Relaxed surfaces of Pt4Cu3Sn (I4/mmm)

Miller indices refer to the conventional cell with roughly a = 5.7 Å, c = 7.1 Å. A slab's termination, or an adsorbate's site, needn't be the most stable one. Unless it was free, the lattice is the bulk crystal's, which may come from another functional.

A (101) slab (6 Cu, 8 Pt and 2 Sn atoms), relaxed in r2SCAN with the first 8 atoms held:
16
Lattice="5.4063 0 0 2.4595 4.8145 0 0 0 20.9757" pbc="T T F"
Cu 1.433 0.877 5.869
Pt 4.151 0.868 5.939
Pt 2.661 3.302 5.939
Cu 5.409 3.311 5.944
Sn 2.947 1.804 8.122
Pt 5.65 1.804 8.122
Pt 4.177 4.211 8.122
Cu 6.88 4.211 8.122
Cu 0.441 0.27 10.275
Cu 4.383 2.683 10.307
Pt 3.134 0.248 10.363
Pt 1.646 2.678 10.363
Pt 4.726 1.241 12.43
Pt 3.255 3.644 12.43
Cu 1.982 1.213 12.529
Sn 5.959 3.647 12.83

A (101) slab (6 Cu, 8 Pt and 2 Sn atoms), relaxed in r2SCAN with the first 8 atoms held:
16
Lattice="5.4063 0 0 2.4595 4.8145 0 0 0 20.9757" pbc="T T F"
Sn 5.954 3.644 5.646
Cu 1.971 1.206 5.949
Pt 4.715 1.241 5.993
Pt 3.25 3.635 5.993
Cu 0.487 0.298 8.122
Pt 3.19 0.298 8.122
Pt 1.717 2.706 8.122
Cu 4.42 2.706 8.122
Pt 5.688 1.822 10.317
Pt 4.21 4.237 10.317
Cu 6.902 4.224 10.321
Sn 2.976 1.822 10.372
Pt 4.212 0.897 12.524
Pt 2.714 3.343 12.524
Cu 5.459 3.341 12.498
Cu 1.486 0.909 12.589

A (101) slab with H added as an adsorbate (18 Cu, 1 H, 24 Pt and 6 Sn atoms), relaxed in r2SCAN with the first 24 atoms held:
49
Lattice="7.8658 4.8145 0 -0.4873 9.6289 0 0 0 20.9757" pbc="T T F"
Sn 0.548 3.644 5.646
Sn 5.954 3.644 5.646
Sn 3.007 8.459 5.646
Cu 1.971 1.206 5.949
Cu 4.431 6.021 5.949
Cu 6.89 10.835 5.949
Pt 3.25 3.635 5.993
Pt 1.769 6.055 5.993
Pt 7.175 6.055 5.993
Pt 0.304 8.449 5.993
Pt 5.71 8.449 5.993
Pt 4.228 10.87 5.993
Cu 0.487 0.298 8.122
Pt 1.717 2.706 8.122
Cu 4.42 2.706 8.122
Pt 0.244 5.113 8.122
Cu 2.947 5.113 8.122
Pt 5.65 5.113 8.122
Cu 1.473 7.52 8.122
Pt 4.177 7.52 8.122
Cu 6.88 7.52 8.122
Pt 2.703 9.927 8.122
Cu 5.406 9.927 8.122
Pt 6.636 12.334 8.122
Pt 0.264 1.806 10.32
Cu 1.472 4.202 10.325
Pt 4.176 4.219 10.314
Cu 6.874 4.207 10.324
Pt 2.716 6.62 10.309
Pt 1.241 9.042 10.32
Cu 3.924 9.028 10.325
Pt 6.644 9.035 10.309
Pt 5.169 11.428 10.314
Sn 2.961 1.812 10.39
Sn 0.002 6.627 10.366
Sn 5.415 6.616 10.366
Cu -0.026 3.325 12.506
Cu 5.416 3.315 12.496
Pt 1.228 5.677 12.505
Pt 6.616 5.681 12.519
Pt -0.284 8.122 12.519
Cu 2.462 8.093 12.506
Pt 5.127 8.14 12.505
Cu 1.413 0.865 12.615
Pt 2.633 3.322 12.58
Cu 3.897 5.701 12.581
Pt 3.669 10.463 12.58
Cu 6.363 10.506 12.581
H 2.998 1.835 13.489

A (101) slab with H added as an adsorbate (18 Cu, 1 H, 24 Pt and 6 Sn atoms), relaxed in r2SCAN with the first 24 atoms held:
49
Lattice="7.8658 4.8145 0 -0.4873 9.6289 0 0 0 20.9757" pbc="T T F"
Sn 0.548 3.644 5.646
Sn 5.954 3.644 5.646
Sn 3.007 8.459 5.646
Cu 1.971 1.206 5.949
Cu 4.431 6.021 5.949
Cu 6.89 10.835 5.949
Pt 3.25 3.635 5.993
Pt 1.769 6.055 5.993
Pt 7.175 6.055 5.993
Pt 0.304 8.449 5.993
Pt 5.71 8.449 5.993
Pt 4.228 10.87 5.993
Cu 0.487 0.298 8.122
Pt 1.717 2.706 8.122
Cu 4.42 2.706 8.122
Pt 0.244 5.113 8.122
Cu 2.947 5.113 8.122
Pt 5.65 5.113 8.122
Cu 1.473 7.52 8.122
Pt 4.177 7.52 8.122
Cu 6.88 7.52 8.122
Pt 2.703 9.927 8.122
Cu 5.406 9.927 8.122
Pt 6.636 12.334 8.122
Pt 0.262 1.818 10.317
Cu 1.473 4.218 10.325
Pt 4.185 4.224 10.314
Cu 6.875 4.217 10.319
Pt 2.701 6.607 10.331
Pt 1.244 9.041 10.313
Cu 3.93 9.023 10.322
Pt 6.645 9.037 10.312
Pt 5.194 11.438 10.332
Sn 0.01 6.626 10.378
Sn 5.406 6.629 10.364
Sn 2.473 11.437 10.367
Cu 0.017 3.288 12.513
Pt 2.691 3.313 12.516
Cu 5.412 3.338 12.503
Pt 6.634 5.709 12.514
Cu 2.47 8.144 12.495
Pt 5.118 8.13 12.517
Pt -0.278 8.183 12.511
Pt 3.697 10.508 12.521
Cu 1.455 0.903 12.589
Pt 1.195 5.687 12.57
Cu 3.899 5.7 12.571
Cu 6.354 10.518 12.641
H 0.001 5.408 13.663

A (101) slab with H added as an adsorbate (18 Cu, 1 H, 24 Pt and 6 Sn atoms), relaxed in r2SCAN with the first 24 atoms held:
49
Lattice="7.8658 4.8145 0 -0.4873 9.6289 0 0 0 20.9757" pbc="T T F"
Sn 0.548 3.644 5.646
Sn 5.954 3.644 5.646
Sn 3.007 8.459 5.646
Cu 1.971 1.206 5.949
Cu 4.431 6.021 5.949
Cu 6.89 10.835 5.949
Pt 3.25 3.635 5.993
Pt 1.769 6.055 5.993
Pt 7.175 6.055 5.993
Pt 0.304 8.449 5.993
Pt 5.71 8.449 5.993
Pt 4.228 10.87 5.993
Cu 0.487 0.298 8.122
Pt 1.717 2.706 8.122
Cu 4.42 2.706 8.122
Pt 0.244 5.113 8.122
Cu 2.947 5.113 8.122
Pt 5.65 5.113 8.122
Cu 1.473 7.52 8.122
Pt 4.177 7.52 8.122
Cu 6.88 7.52 8.122
Pt 2.703 9.927 8.122
Cu 5.406 9.927 8.122
Pt 6.636 12.334 8.122
Pt 0.256 1.812 10.32
Pt 4.179 4.217 10.317
Cu 6.875 4.21 10.32
Pt 2.71 6.617 10.317
Pt 1.238 9.043 10.307
Cu 3.93 9.022 10.32
Pt 6.649 9.033 10.32
Pt 5.182 11.432 10.307
Sn 2.944 1.816 10.369
Cu 1.482 4.216 10.355
Sn 0.01 6.61 10.369
Sn 5.407 6.618 10.38
Cu -0.014 3.301 12.517
Pt 6.636 5.676 12.521
Pt -0.25 8.131 12.508
Cu 2.478 8.149 12.489
Pt 5.126 8.142 12.521
Pt 3.693 10.522 12.508
Cu 4.95 12.943 12.489
Pt 2.709 3.277 12.607
Pt 1.204 5.736 12.607
Cu 3.905 5.699 12.587
Cu 0.964 10.493 12.591
Cu 6.349 10.528 12.591
H 1.442 4.192 13.433
